Relaxed structures from a DFT study of the CsCl-type NiAl(110) / 3.4 Cl atoms per nm² / CsCl-type NiAl(110) junction

They can include metastable forms and reference structures, such as a clean host or a free molecule. Learned potentials proposed many of the starting structures, and made any amorphous part.

The stack (48 Al, 2 Cl and 48 Ni atoms), relaxed in r2SCAN under constraints:
98
Lattice="7.0148 0 0 2.3382 8.267 0 0 0 34" pbc="T T F"
Ni 3.507 0 6.5
Al 5.846 0.827 6.5
Ni 1.169 1.653 6.5
Al 3.507 2.48 6.5
Ni 5.846 3.307 6.5
Al 1.169 4.133 6.5
Ni 3.507 4.96 6.5
Al 5.846 5.787 6.5
Ni 8.184 6.614 6.5
Al 3.507 7.44 6.5
Ni 0 0 8.525
Al 2.338 0.827 8.525
Ni 4.676 1.653 8.525
Al 7.015 2.48 8.525
Ni 2.338 3.307 8.525
Al 4.676 4.133 8.525
Ni 7.015 4.96 8.525
Al 2.338 5.787 8.525
Ni 4.676 6.614 8.525
Al 7.015 7.44 8.525
Ni 3.509 0.005 10.535
Al 5.832 0.846 10.528
Ni 1.176 1.666 10.541
Ni 5.857 3.32 10.548
Al 1.177 4.133 10.529
Ni 3.522 4.959 10.527
Al 5.847 5.793 10.547
Al 3.505 2.48 10.56
Ni 8.185 6.63 10.555
Al 3.522 7.442 10.553
Ni 6.975 0.06 12.462
Ni 7.03 4.93 12.539
Al 2.34 5.782 12.528
Al 2.302 0.798 12.596
Ni 4.654 1.629 12.58
Al 6.996 2.478 12.584
Ni 2.325 3.333 12.58
Al 4.677 4.115 12.558
Ni 4.705 6.585 12.562
Al 7.017 7.421 12.6
Al 5.802 0.866 14.593
Ni 1.095 1.682 14.569
Al 3.455 2.448 14.627
Ni 5.789 3.354 14.631
Al 8.131 4.084 14.611
Ni 3.541 4.826 14.56
Al 5.915 5.78 14.587
Ni 5.891 8.261 14.557
Cl 2.663 6.885 14.966
Ni 4.685 1.621 16.638
Ni 2.256 3.296 16.633
Al 6.951 7.315 16.598
Cl 4.71 8.158 16.601
Al 6.975 2.428 16.664
Al 4.593 4.105 16.674
Ni 6.931 4.875 16.679
Ni 6.795 0.013 16.796
Al 2.222 5.626 16.813
Al 5.703 0.794 18.734
Al 3.386 2.424 18.663
Ni 5.741 3.264 18.678
Al 8.067 4.043 18.723
Ni 3.397 4.893 18.746
Al 5.711 5.708 18.694
Ni 8.005 6.563 18.657
Ni 1.034 1.602 18.775
Al 3.325 7.367 18.779
Ni 5.717 8.206 18.763
Al 2.207 0.773 20.745
Ni 4.538 1.604 20.737
Al 6.882 2.435 20.738
Ni 2.227 3.257 20.727
Al 4.562 4.068 20.739
Ni 6.894 4.912 20.735
Al 2.195 5.733 20.74
Ni 4.547 6.55 20.718
Al 6.882 7.386 20.733
Ni 9.207 8.228 20.774
Al 5.711 0.77 22.757
Ni 1.035 1.597 22.757
Al 3.373 2.424 22.757
Ni 5.711 3.25 22.757
Al 8.049 4.077 22.757
Ni 3.373 4.904 22.757
Al 5.711 5.73 22.757
Ni 8.049 6.557 22.757
Al 3.373 7.384 22.757
Ni 5.711 8.21 22.757
Al 2.204 0.77 24.782
Ni 4.542 1.597 24.782
Al 6.88 2.424 24.782
Ni 2.204 3.25 24.782
Al 4.542 4.077 24.782
Ni 6.88 4.904 24.782
Al 2.204 5.73 24.782
Ni 4.542 6.557 24.782
Al 6.88 7.384 24.782
Ni 9.218 8.21 24.782

The stack (52 Al, 2 Cl and 52 Ni atoms), relaxed in r2SCAN under constraints:
106
Lattice="7.0148 0 0 2.3382 8.267 0 0 0 34" pbc="T T F"
Ni 3.507 0 6.5
Al 5.846 0.827 6.5
Ni 1.169 1.653 6.5
Al 3.507 2.48 6.5
Ni 5.846 3.307 6.5
Al 1.169 4.133 6.5
Ni 3.507 4.96 6.5
Al 5.846 5.787 6.5
Ni 8.184 6.614 6.5
Al 3.507 7.44 6.5
Ni 0 0 8.525
Al 2.338 0.827 8.525
Ni 4.676 1.653 8.525
Al 7.015 2.48 8.525
Ni 2.338 3.307 8.525
Al 4.676 4.133 8.525
Ni 7.015 4.96 8.525
Al 2.338 5.787 8.525
Ni 4.676 6.614 8.525
Al 7.015 7.44 8.525
Al 5.823 0.829 10.528
Al 3.491 2.481 10.523
Ni 3.508 4.939 10.548
Al 5.844 5.764 10.521
Al 3.504 7.422 10.526
Ni 5.826 8.264 10.536
Ni 1.151 1.651 10.575
Ni 5.853 3.303 10.562
Al 1.17 4.12 10.556
Ni 8.181 6.597 10.568
Ni 9.339 8.258 12.395
Ni 4.602 1.691 12.489
Ni 4.688 6.562 12.496
Al 6.958 7.406 12.526
Al 2.321 0.8 12.592
Ni 2.351 3.276 12.579
Al 4.683 4.123 12.576
Ni 7.003 4.935 12.56
Al 2.352 5.777 12.601
Al 6.998 2.457 12.658
Cl 8.002 8.093 14.542
Al 3.608 2.57 14.605
Ni 5.874 3.416 14.647
Al 1.185 4.169 14.597
Ni 3.525 4.952 14.583
Al 5.823 5.801 14.556
Cl 1.589 0.079 15.049
Ni 2.381 3.501 16.629
Al 4.732 4.351 16.622
Ni 7.061 5.182 16.616
Al 2.404 5.923 16.564
Ni 4.817 6.78 16.618
Ni 4.676 1.954 16.698
Al 7.016 2.607 16.682
Al 7.169 7.717 16.738
Al 2.472 1.137 16.752
Ni 5.979 0.989 18.522
Ni 3.541 0.218 18.63
Ni 1.275 1.921 18.648
Ni 5.893 3.537 18.641
Al 1.23 4.347 18.642
Ni 3.572 5.218 18.605
Al 5.904 5.996 18.635
Ni 8.277 6.749 18.594
Al 3.478 7.731 18.575
Al 3.606 2.722 18.689
Ni 4.773 1.857 20.619
Al 7.065 2.675 20.618
Ni 7.081 5.184 20.647
Al 2.415 6.006 20.645
Ni 4.745 6.853 20.619
Al 7.12 7.678 20.582
Ni 0.079 0.22 20.657
Al 2.414 1.046 20.657
Ni 2.385 3.514 20.664
Al 4.736 4.364 20.654
Al 3.591 2.694 22.65
Al 5.911 6.014 22.65
Ni 3.592 0.217 22.663
Al 5.92 1.049 22.658
Ni 1.239 1.872 22.677
Ni 5.923 3.532 22.664
Al 1.236 4.355 22.662
Ni 3.571 5.172 22.672
Ni 8.248 6.839 22.66
Al 3.58 7.658 22.653
Ni 0.075 0.225 24.678
Al 2.413 1.051 24.678
Ni 4.751 1.878 24.678
Al 7.09 2.705 24.678
Ni 2.413 3.531 24.678
Al 4.751 4.358 24.678
Ni 7.09 5.185 24.678
Al 2.413 6.011 24.678
Ni 4.751 6.838 24.678
Al 7.09 7.665 24.678
Ni 3.582 0.225 26.703
Al 5.92 1.051 26.703
Ni 1.244 1.878 26.703
Al 3.582 2.705 26.703
Ni 5.92 3.531 26.703
Al 1.244 4.358 26.703
Ni 3.582 5.185 26.703
Al 5.92 6.011 26.703
Ni 8.259 6.838 26.703
Al 3.582 7.665 26.703

The stack (47 Al, 2 Cl and 47 Ni atoms), relaxed in r2SCAN under constraints:
96
Lattice="7.0148 0 0 2.3382 8.267 0 0 0 34" pbc="T T F"
Ni 3.507 0 6.5
Al 5.846 0.827 6.5
Ni 1.169 1.653 6.5
Al 3.507 2.48 6.5
Ni 5.846 3.307 6.5
Al 1.169 4.133 6.5
Ni 3.507 4.96 6.5
Al 5.846 5.787 6.5
Ni 8.184 6.614 6.5
Al 3.507 7.44 6.5
Ni 0 0 8.525
Al 2.338 0.827 8.525
Ni 4.676 1.653 8.525
Al 7.015 2.48 8.525
Ni 2.338 3.307 8.525
Al 4.676 4.133 8.525
Ni 7.015 4.96 8.525
Al 2.338 5.787 8.525
Ni 4.676 6.614 8.525
Al 7.015 7.44 8.525
Ni 3.487 0.009 10.537
Al 5.839 0.839 10.508
Ni 5.842 3.315 10.542
Al 5.854 5.784 10.527
Ni 8.212 6.607 10.541
Al 3.519 7.438 10.544
Ni 1.182 1.648 10.565
Al 3.499 2.485 10.556
Al 1.177 4.143 10.558
Ni 3.501 4.975 10.572
Ni 6.984 0.059 12.462
Ni 4.694 1.637 12.547
Al 7.03 2.528 12.538
Ni 4.738 6.557 12.526
Al 7.016 7.447 12.522
Ni 2.348 3.332 12.587
Al 4.679 4.109 12.568
Ni 7.001 4.999 12.586
Al 2.344 0.755 12.671
Al 2.348 5.869 12.685
Ni 3.407 7.39 14.434
Al 5.977 0.833 14.469
Ni 1.149 1.77 14.523
Al 3.516 2.44 14.594
Ni 5.859 3.279 14.629
Al 8.185 4.205 14.593
Ni 3.527 4.871 14.602
Al 5.772 5.783 14.604
Cl 7.053 7.782 15.791
Cl 3.987 7.997 16.404
Ni 4.741 1.74 16.636
Al 7.078 2.42 16.636
Ni 2.356 3.273 16.592
Al 4.691 4.169 16.643
Ni 7.053 4.829 16.643
Al 2.373 5.746 16.587
Al 5.885 0.773 18.628
Al 3.518 2.441 18.611
Ni 5.874 3.256 18.63
Al 1.203 4.102 18.647
Al 5.895 5.781 18.594
Al 3.535 7.414 18.644
Ni 1.191 1.676 18.736
Ni 3.509 4.947 18.662
Ni 8.249 6.536 18.685
Ni 5.911 8.257 18.786
Ni 4.735 6.603 20.646
Ni 0.057 0.004 20.66
Al 2.394 0.83 20.681
Ni 4.734 1.666 20.677
Al 7.058 2.486 20.679
Ni 2.402 3.319 20.672
Al 4.733 4.132 20.652
Ni 7.066 4.961 20.672
Al 2.388 5.783 20.686
Al 7.078 7.433 20.674
Ni 3.568 0.01 22.687
Al 5.906 0.836 22.687
Ni 1.23 1.663 22.687
Al 3.568 2.49 22.687
Ni 5.906 3.317 22.687
Al 1.23 4.143 22.687
Ni 3.568 4.97 22.687
Al 5.906 5.797 22.687
Ni 8.244 6.623 22.687
Al 3.568 7.45 22.687
Ni 0.06 0.01 24.712
Al 2.399 0.836 24.712
Ni 4.737 1.663 24.712
Al 7.075 2.49 24.712
Ni 2.399 3.317 24.712
Al 4.737 4.143 24.712
Ni 7.075 4.97 24.712
Al 2.399 5.797 24.712
Ni 4.737 6.623 24.712
Al 7.075 7.45 24.712

The stack (52 Al, 2 Cl and 52 Ni atoms), relaxed in r2SCAN under constraints:
106
Lattice="7.0148 0 0 2.3382 8.267 0 0 0 34" pbc="T T F"
Ni 3.507 0 6.5
Al 5.846 0.827 6.5
Ni 1.169 1.653 6.5
Al 3.507 2.48 6.5
Ni 5.846 3.307 6.5
Al 1.169 4.133 6.5
Ni 3.507 4.96 6.5
Al 5.846 5.787 6.5
Ni 8.184 6.614 6.5
Al 3.507 7.44 6.5
Ni 0 0 8.525
Al 2.338 0.827 8.525
Ni 4.676 1.653 8.525
Al 7.015 2.48 8.525
Ni 2.338 3.307 8.525
Al 4.676 4.133 8.525
Ni 7.015 4.96 8.525
Al 2.338 5.787 8.525
Ni 4.676 6.614 8.525
Al 7.015 7.44 8.525
Al 5.846 0.828 10.544
Ni 1.167 1.666 10.53
Al 3.507 2.479 10.546
Ni 5.847 3.306 10.538
Al 8.183 4.14 10.549
Ni 3.51 4.953 10.535
Al 5.85 5.784 10.548
Ni 8.187 6.625 10.544
Al 3.507 7.441 10.544
Ni 5.843 8.255 10.542
Al 2.336 0.831 12.549
Ni 7.011 0.007 12.568
Ni 4.672 1.641 12.556
Al 7.005 2.486 12.575
Ni 2.34 3.309 12.569
Al 4.689 4.131 12.569
Ni 7.021 4.971 12.581
Al 2.339 5.791 12.552
Ni 4.689 6.621 12.566
Al 7.019 7.438 12.585
Ni 1.182 1.613 14.529
Ni 5.836 3.316 14.55
Ni 3.5 4.996 14.505
Ni 3.489 0.027 14.567
Al 5.858 0.844 14.606
Al 3.504 2.52 14.605
Al 1.178 4.088 14.615
Al 5.811 5.771 14.629
Ni 8.188 6.559 14.596
Al 3.504 7.431 14.581
Al 2.293 0.794 16.572
Ni 4.612 1.514 16.57
Ni 7.06 5.084 16.599
Al 2.39 5.786 16.591
Ni 4.664 6.614 16.647
Al 7.004 7.444 16.582
Ni 9.335 8.231 16.585
Cl 7.09 2.983 17.483
Cl 3.538 3.265 17.512
Ni 3.552 0.044 18.607
Ni 8.221 6.677 18.609
Al 3.517 7.648 18.643
Al 5.819 0.9 18.651
Ni 3.521 5.211 18.734
Al 5.869 5.887 18.662
Al 1.269 4.31 18.831
Al 2.373 1.044 20.562
Ni 4.698 6.777 20.642
Ni 7.019 0.193 20.669
Ni 4.732 1.756 20.72
Al 7.035 2.631 20.716
Al 4.711 4.237 20.651
Ni 7.047 5.103 20.725
Al 2.38 5.981 20.718
Al 7.03 7.575 20.665
Ni 2.35 3.509 20.794
Ni 3.526 0.159 22.684
Al 5.872 0.975 22.719
Ni 1.214 1.803 22.711
Al 3.544 2.621 22.707
Ni 5.863 3.462 22.727
Al 8.201 4.295 22.745
Ni 3.528 5.106 22.717
Al 5.851 5.948 22.702
Ni 8.197 6.771 22.699
Al 3.537 7.602 22.688
Ni 7.036 0.151 24.728
Al 2.359 0.978 24.728
Ni 4.698 1.805 24.728
Al 7.036 2.631 24.728
Ni 2.359 3.458 24.728
Al 4.698 4.285 24.728
Ni 7.036 5.112 24.728
Al 2.359 5.938 24.728
Ni 4.698 6.765 24.728
Al 7.036 7.592 24.728
Ni 3.529 0.151 26.753
Al 5.867 0.978 26.753
Ni 1.19 1.805 26.753
Al 3.529 2.631 26.753
Ni 5.867 3.458 26.753
Al 8.205 4.285 26.753
Ni 3.529 5.112 26.753
Al 5.867 5.938 26.753
Ni 8.205 6.765 26.753
Al 3.529 7.592 26.753

One of the parted halves (28 Al, 2 Cl and 28 Ni atoms), relaxed in r2SCAN with the first 20 atoms held:
58
Lattice="7.0148 0 0 2.3382 8.267 0 0 0 34" pbc="T T F"
Ni 3.507 0 6.5
Al 5.846 0.827 6.5
Ni 1.169 1.653 6.5
Al 3.507 2.48 6.5
Ni 5.846 3.307 6.5
Al 1.169 4.133 6.5
Ni 3.507 4.96 6.5
Al 5.846 5.787 6.5
Ni 8.184 6.614 6.5
Al 3.507 7.44 6.5
Ni 0 0 8.525
Al 2.338 0.827 8.525
Ni 4.676 1.653 8.525
Al 7.015 2.48 8.525
Ni 2.338 3.307 8.525
Al 4.676 4.133 8.525
Ni 7.015 4.96 8.525
Al 2.338 5.787 8.525
Ni 4.676 6.614 8.525
Al 7.015 7.44 8.525
Al 5.843 0.834 10.537
Ni 1.163 1.665 10.537
Ni 3.512 4.943 10.545
Al 5.847 5.778 10.536
Ni 8.185 6.617 10.537
Al 3.51 7.436 10.54
Ni 5.846 8.26 10.544
Al 3.5 2.483 10.553
Ni 5.842 3.305 10.574
Al 1.173 4.13 10.554
Ni 7.013 0.023 12.535
Al 2.35 0.827 12.539
Al 2.323 5.798 12.539
Ni 4.695 6.588 12.547
Ni 4.669 1.646 12.562
Al 7.001 2.502 12.612
Ni 2.328 3.307 12.626
Al 4.683 4.114 12.625
Ni 7.019 4.969 12.56
Al 7.028 7.432 12.566
Ni 3.59 0.068 14.527
Ni 1.254 1.61 14.527
Ni 3.395 5.04 14.521
Al 3.53 7.447 14.515
Al 5.91 0.896 14.571
Al 5.792 5.693 14.6
Ni 8.136 6.534 14.599
Al 3.537 2.587 14.68
Al 8.117 4.057 14.676
Ni 4.674 6.661 16.44
Ni 2.413 8.257 16.411
Al 2.373 0.784 16.55
Ni 4.712 1.591 16.503
Ni 6.899 5.036 16.607
Al 2.396 5.868 16.632
Al 7.033 7.472 16.6
Cl 5.557 3.37 17.462
Cl 1.598 4.613 18.246

One of the parted halves (28 Al, 2 Cl and 29 Ni atoms), relaxed in r2SCAN with the first 20 atoms held:
59
Lattice="7.0148 0 0 2.3382 8.267 0 0 0 34" pbc="T T F"
Ni 7.015 0.016 24.818
Al 2.339 0.843 24.818
Ni 4.677 1.669 24.818
Al 7.015 2.496 24.818
Ni 2.339 3.323 24.818
Al 4.677 4.15 24.818
Ni 7.015 4.976 24.818
Al 2.339 5.803 24.818
Ni 4.677 6.63 24.818
Al 7.015 7.456 24.818
Ni 3.508 0.016 26.843
Al 5.846 0.843 26.843
Ni 1.17 1.669 26.843
Al 3.508 2.496 26.843
Ni 5.846 3.323 26.843
Al 8.184 4.15 26.843
Ni 3.508 4.976 26.843
Al 5.846 5.803 26.843
Ni 8.184 6.63 26.843
Al 3.508 7.456 26.843
Cl 3.31 2.121 15.144
Cl 5.61 5.344 15.144
Al 2.33 0.837 16.713
Ni 4.767 1.65 16.847
Ni 7.001 5.262 16.819
Al 2.356 5.911 16.787
Ni 4.713 6.656 16.82
Al 7.111 7.571 16.796
Ni 0.08 0.037 16.905
Al 1.17 4.098 18.606
Al 3.509 2.538 18.697
Ni 3.488 0.041 18.758
Al 5.874 0.869 18.776
Ni 1.183 1.654 18.754
Ni 5.843 3.324 18.751
Ni 3.502 4.974 18.79
Al 5.812 5.789 18.795
Ni 8.161 6.583 18.827
Al 3.522 7.431 18.792
Ni 2.324 3.324 20.719
Ni 7.002 0.009 20.769
Al 2.326 0.848 20.776
Ni 4.657 1.652 20.77
Al 7.004 2.499 20.754
Al 4.683 4.132 20.766
Ni 7.026 4.957 20.767
Al 2.343 5.782 20.786
Ni 4.675 6.624 20.812
Al 7 7.453 20.788
Ni 3.499 0.013 22.806
Al 5.841 0.844 22.797
Ni 1.163 1.677 22.798
Al 3.499 2.498 22.784
Ni 5.846 3.321 22.8
Al 1.174 4.144 22.791
Ni 3.514 4.97 22.809
Al 5.854 5.794 22.801
Ni 8.19 6.63 22.801
Al 3.502 7.46 22.804

One of the parted halves (24 Al, 2 Cl and 24 Ni atoms), relaxed in r2SCAN with the first 20 atoms held:
50
Lattice="7.0148 0 0 2.3382 8.267 0 0 0 34" pbc="T T F"
Ni 3.507 0 6.5
Al 5.846 0.827 6.5
Ni 1.169 1.653 6.5
Al 3.507 2.48 6.5
Ni 5.846 3.307 6.5
Al 1.169 4.133 6.5
Ni 3.507 4.96 6.5
Al 5.846 5.787 6.5
Ni 8.184 6.614 6.5
Al 3.507 7.44 6.5
Ni 0 0 8.525
Al 2.338 0.827 8.525
Ni 4.676 1.653 8.525
Al 7.015 2.48 8.525
Ni 2.338 3.307 8.525
Al 4.676 4.133 8.525
Ni 7.015 4.96 8.525
Al 2.338 5.787 8.525
Ni 4.676 6.614 8.525
Al 7.015 7.44 8.525
Ni 3.502 0.002 10.546
Al 5.844 0.843 10.537
Al 3.503 2.489 10.545
Ni 3.519 4.958 10.532
Al 5.854 5.782 10.538
Ni 8.195 6.603 10.529
Al 3.52 7.45 10.544
Ni 1.164 1.67 10.553
Ni 5.844 3.312 10.582
Al 1.177 4.133 10.561
Ni 7.035 0.077 12.531
Ni 4.659 1.666 12.548
Al 2.375 5.825 12.519
Ni 4.737 6.604 12.55
Al 7.048 7.454 12.503
Al 2.355 0.864 12.578
Al 6.992 2.534 12.627
Ni 2.356 3.319 12.585
Al 4.678 4.122 12.628
Ni 7.028 4.974 12.592
Ni 8.191 6.618 14.442
Ni 5.918 8.224 14.41
Al 5.828 0.777 14.547
Ni 1.112 1.592 14.497
Ni 3.491 5.156 14.452
Al 1.32 4.219 14.612
Al 3.511 7.492 14.583
Al 5.915 5.861 14.662
Cl 4.889 4.526 16.165
Cl 1.157 2.826 16.361

One of the parted halves (29 Al and 29 Ni atoms), relaxed in r2SCAN with the first 20 atoms held:
58
Lattice="7.0148 0 0 2.3382 8.267 0 0 0 34" pbc="T T F"
Ni 7.015 0.016 24.818
Al 2.339 0.843 24.818
Ni 4.677 1.669 24.818
Al 7.015 2.496 24.818
Ni 2.339 3.323 24.818
Al 4.677 4.15 24.818
Ni 7.015 4.976 24.818
Al 2.339 5.803 24.818
Ni 4.677 6.63 24.818
Al 7.015 7.456 24.818
Ni 3.508 0.016 26.843
Al 5.846 0.843 26.843
Ni 1.17 1.669 26.843
Al 3.508 2.496 26.843
Ni 5.846 3.323 26.843
Al 8.184 4.15 26.843
Ni 3.508 4.976 26.843
Al 5.846 5.803 26.843
Ni 8.184 6.63 26.843
Al 3.508 7.456 26.843
Al 2.421 0.823 16.739
Al 4.692 4.166 16.724
Al 2.318 5.905 16.734
Al 7.025 7.52 16.653
Ni 4.653 6.614 16.849
Ni 0.086 0.039 16.883
Ni 4.749 1.689 16.865
Ni 6.924 5.175 16.882
Al 1.177 4.111 18.611
Al 3.49 2.522 18.666
Ni 5.886 3.306 18.71
Ni 3.521 0.016 18.821
Al 5.872 0.841 18.758
Ni 1.182 1.652 18.768
Ni 3.486 4.996 18.79
Al 5.819 5.822 18.804
Ni 8.163 6.623 18.814
Al 3.515 7.456 18.797
Ni 4.675 1.681 20.737
Ni 2.337 3.334 20.691
Ni 7.03 4.956 20.745
Ni 7.014 0.022 20.792
Al 2.336 0.855 20.783
Al 7.019 2.5 20.763
Al 4.69 4.141 20.754
Al 2.334 5.801 20.789
Ni 4.67 6.63 20.815
Al 7.015 7.457 20.806
Ni 3.502 0.018 22.814
Al 5.838 0.851 22.796
Ni 1.165 1.674 22.804
Al 3.503 2.502 22.775
Ni 5.846 3.323 22.794
Al 1.178 4.146 22.782
Ni 3.519 4.975 22.799
Al 5.859 5.796 22.798
Ni 8.19 6.634 22.812
Al 3.506 7.46 22.811

One of the parted halves (28 Al, 2 Cl and 28 Ni atoms), relaxed in r2SCAN with the first 20 atoms held:
58
Lattice="7.0148 0 0 2.3382 8.267 0 0 0 34" pbc="T T F"
Ni 3.507 0 6.5
Al 5.846 0.827 6.5
Ni 1.169 1.653 6.5
Al 3.507 2.48 6.5
Ni 5.846 3.307 6.5
Al 1.169 4.133 6.5
Ni 3.507 4.96 6.5
Al 5.846 5.787 6.5
Ni 8.184 6.614 6.5
Al 3.507 7.44 6.5
Ni 0 0 8.525
Al 2.338 0.827 8.525
Ni 4.676 1.653 8.525
Al 7.015 2.48 8.525
Ni 2.338 3.307 8.525
Al 4.676 4.133 8.525
Ni 7.015 4.96 8.525
Al 2.338 5.787 8.525
Ni 4.676 6.614 8.525
Al 7.015 7.44 8.525
Al 5.843 0.833 10.537
Ni 1.163 1.664 10.537
Ni 3.512 4.943 10.545
Al 5.847 5.777 10.536
Ni 8.185 6.617 10.537
Al 3.51 7.436 10.54
Ni 5.846 8.26 10.544
Al 3.5 2.483 10.553
Ni 5.841 3.305 10.574
Al 1.173 4.13 10.553
Ni 7.012 0.023 12.535
Al 2.349 0.826 12.539
Al 2.322 5.798 12.539
Ni 4.695 6.587 12.547
Ni 4.669 1.645 12.562
Al 7.001 2.501 12.612
Ni 2.329 3.307 12.626
Al 4.683 4.113 12.625
Ni 7.019 4.968 12.56
Al 7.028 7.432 12.566
Ni 3.589 0.067 14.527
Ni 1.254 1.609 14.528
Ni 3.395 5.039 14.521
Al 3.529 7.446 14.516
Al 5.91 0.895 14.572
Al 5.792 5.693 14.6
Ni 8.135 6.533 14.6
Al 3.537 2.585 14.68
Al 8.116 4.056 14.675
Ni 4.673 6.66 16.439
Ni 2.412 8.256 16.413
Ni 4.712 1.591 16.505
Al 2.373 0.783 16.551
Ni 6.9 5.035 16.606
Al 2.395 5.866 16.632
Al 7.032 7.472 16.6
Cl 5.555 3.373 17.461
Cl 1.601 4.599 18.241

One of the parted halves (25 Al and 25 Ni atoms), relaxed in r2SCAN with the first 20 atoms held:
50
Lattice="7.0148 0 0 2.3382 8.267 0 0 0 34" pbc="T T F"
Ni 7.015 0.016 24.818
Al 2.339 0.843 24.818
Ni 4.677 1.669 24.818
Al 7.015 2.496 24.818
Ni 2.339 3.323 24.818
Al 4.677 4.15 24.818
Ni 7.015 4.976 24.818
Al 2.339 5.803 24.818
Ni 4.677 6.63 24.818
Al 7.015 7.456 24.818
Ni 3.508 0.016 26.843
Al 5.846 0.843 26.843
Ni 1.17 1.669 26.843
Al 3.508 2.496 26.843
Ni 5.846 3.323 26.843
Al 8.184 4.15 26.843
Ni 3.508 4.976 26.843
Al 5.846 5.803 26.843
Ni 8.184 6.63 26.843
Al 3.508 7.456 26.843
Al 5.844 0.838 18.688
Al 3.506 2.491 18.689
Al 8.181 4.144 18.689
Al 5.843 5.798 18.689
Al 3.505 7.452 18.687
Ni 3.505 0.011 18.859
Ni 1.167 1.664 18.862
Ni 5.843 3.317 18.861
Ni 3.505 4.973 18.86
Ni 8.181 6.625 18.862
Ni 7.014 0.011 20.801
Al 2.337 0.838 20.772
Ni 4.675 1.664 20.804
Al 7.013 2.492 20.772
Ni 2.337 3.317 20.802
Al 4.674 4.145 20.772
Ni 7.012 4.973 20.803
Al 2.336 5.798 20.772
Ni 4.674 6.626 20.801
Al 7.012 7.453 20.772
Ni 3.504 0.013 22.795
Al 5.844 0.84 22.805
Ni 1.167 1.666 22.796
Al 3.507 2.493 22.805
Ni 5.848 3.321 22.797
Al 8.184 4.147 22.805
Ni 3.507 4.97 22.795
Al 5.844 5.801 22.805
Ni 8.182 6.627 22.794
Al 3.505 7.452 22.805

One of the parted halves (25 Al and 24 Ni atoms), relaxed in r2SCAN with the first 20 atoms held:
49
Lattice="7.0148 0 0 2.3382 8.267 0 0 0 34" pbc="T T F"
Ni 3.507 0 6.5
Al 5.846 0.827 6.5
Ni 1.169 1.653 6.5
Al 3.507 2.48 6.5
Ni 5.846 3.307 6.5
Al 1.169 4.133 6.5
Ni 3.507 4.96 6.5
Al 5.846 5.787 6.5
Ni 8.184 6.614 6.5
Al 3.507 7.44 6.5
Ni 0 0 8.525
Al 2.338 0.827 8.525
Ni 4.676 1.653 8.525
Al 7.015 2.48 8.525
Ni 2.338 3.307 8.525
Al 4.676 4.133 8.525
Ni 7.015 4.96 8.525
Al 2.338 5.787 8.525
Ni 4.676 6.614 8.525
Al 7.015 7.44 8.525
Al 5.849 0.83 10.537
Al 3.508 2.479 10.534
Al 8.183 4.135 10.534
Al 5.843 5.785 10.537
Ni 8.183 6.616 10.529
Al 3.508 7.441 10.529
Ni 5.848 8.265 10.529
Ni 1.157 1.67 10.557
Ni 5.846 3.307 10.604
Ni 3.52 4.945 10.557
Ni 0.004 0.001 12.529
Al 2.35 0.815 12.539
Ni 4.677 1.651 12.532
Ni 2.339 3.308 12.524
Ni 7.015 4.965 12.532
Al 2.328 5.802 12.539
Ni 4.674 6.615 12.529
Al 7.016 7.442 12.552
Al 6.992 2.494 12.662
Al 4.7 4.122 12.662
Ni 3.551 0.05 14.483
Ni 1.248 1.596 14.461
Ni 3.429 5.02 14.461
Ni 8.141 6.565 14.483
Al 5.885 0.788 14.608
Al 3.506 2.517 14.611
Al 1.171 4.099 14.611
Al 5.807 5.827 14.609
Al 3.508 7.441 14.672

One of the parted halves (28 Al, 2 Cl and 29 Ni atoms), relaxed in r2SCAN with the first 20 atoms held:
59
Lattice="7.0148 0 0 2.3382 8.267 0 0 0 34" pbc="T T F"
Ni 7.015 0.016 24.818
Al 2.339 0.843 24.818
Ni 4.677 1.669 24.818
Al 7.015 2.496 24.818
Ni 2.339 3.323 24.818
Al 4.677 4.15 24.818
Ni 7.015 4.976 24.818
Al 2.339 5.803 24.818
Ni 4.677 6.63 24.818
Al 7.015 7.456 24.818
Ni 3.508 0.016 26.843
Al 5.846 0.843 26.843
Ni 1.17 1.669 26.843
Al 3.508 2.496 26.843
Ni 5.846 3.323 26.843
Al 8.184 4.15 26.843
Ni 3.508 4.976 26.843
Al 5.846 5.803 26.843
Ni 8.184 6.63 26.843
Al 3.508 7.456 26.843
Cl 1.569 4.565 15.145
Cl 5.505 3.364 15.801
Al 2.406 5.863 16.7
Al 7.025 7.476 16.737
Al 2.374 0.8 16.775
Ni 6.839 4.98 16.777
Ni 4.722 1.628 16.895
Ni 4.67 6.687 16.895
Ni 2.414 8.238 16.912
Al 3.471 2.564 18.687
Ni 5.839 3.306 18.722
Al 8.171 4.101 18.677
Ni 8.177 6.543 18.726
Ni 3.559 0.077 18.81
Al 5.891 0.825 18.783
Ni 1.176 1.654 18.776
Ni 3.465 5.026 18.795
Al 5.816 5.79 18.761
Al 3.529 7.463 18.825
Ni 2.324 3.324 20.743
Al 4.68 4.142 20.742
Ni 0.007 0.02 20.817
Al 2.339 0.857 20.787
Ni 4.672 1.674 20.754
Al 7.002 2.503 20.751
Ni 7.019 4.972 20.761
Al 2.331 5.8 20.788
Ni 4.689 6.623 20.801
Al 7.031 7.446 20.774
Ni 3.502 0.001 22.8
Al 5.837 0.851 22.799
Ni 1.167 1.678 22.806
Al 3.504 2.494 22.787
Ni 5.842 3.32 22.786
Al 8.183 4.15 22.789
Ni 3.509 4.962 22.802
Al 5.853 5.792 22.8
Ni 8.192 6.641 22.809
Al 3.511 7.452 22.808
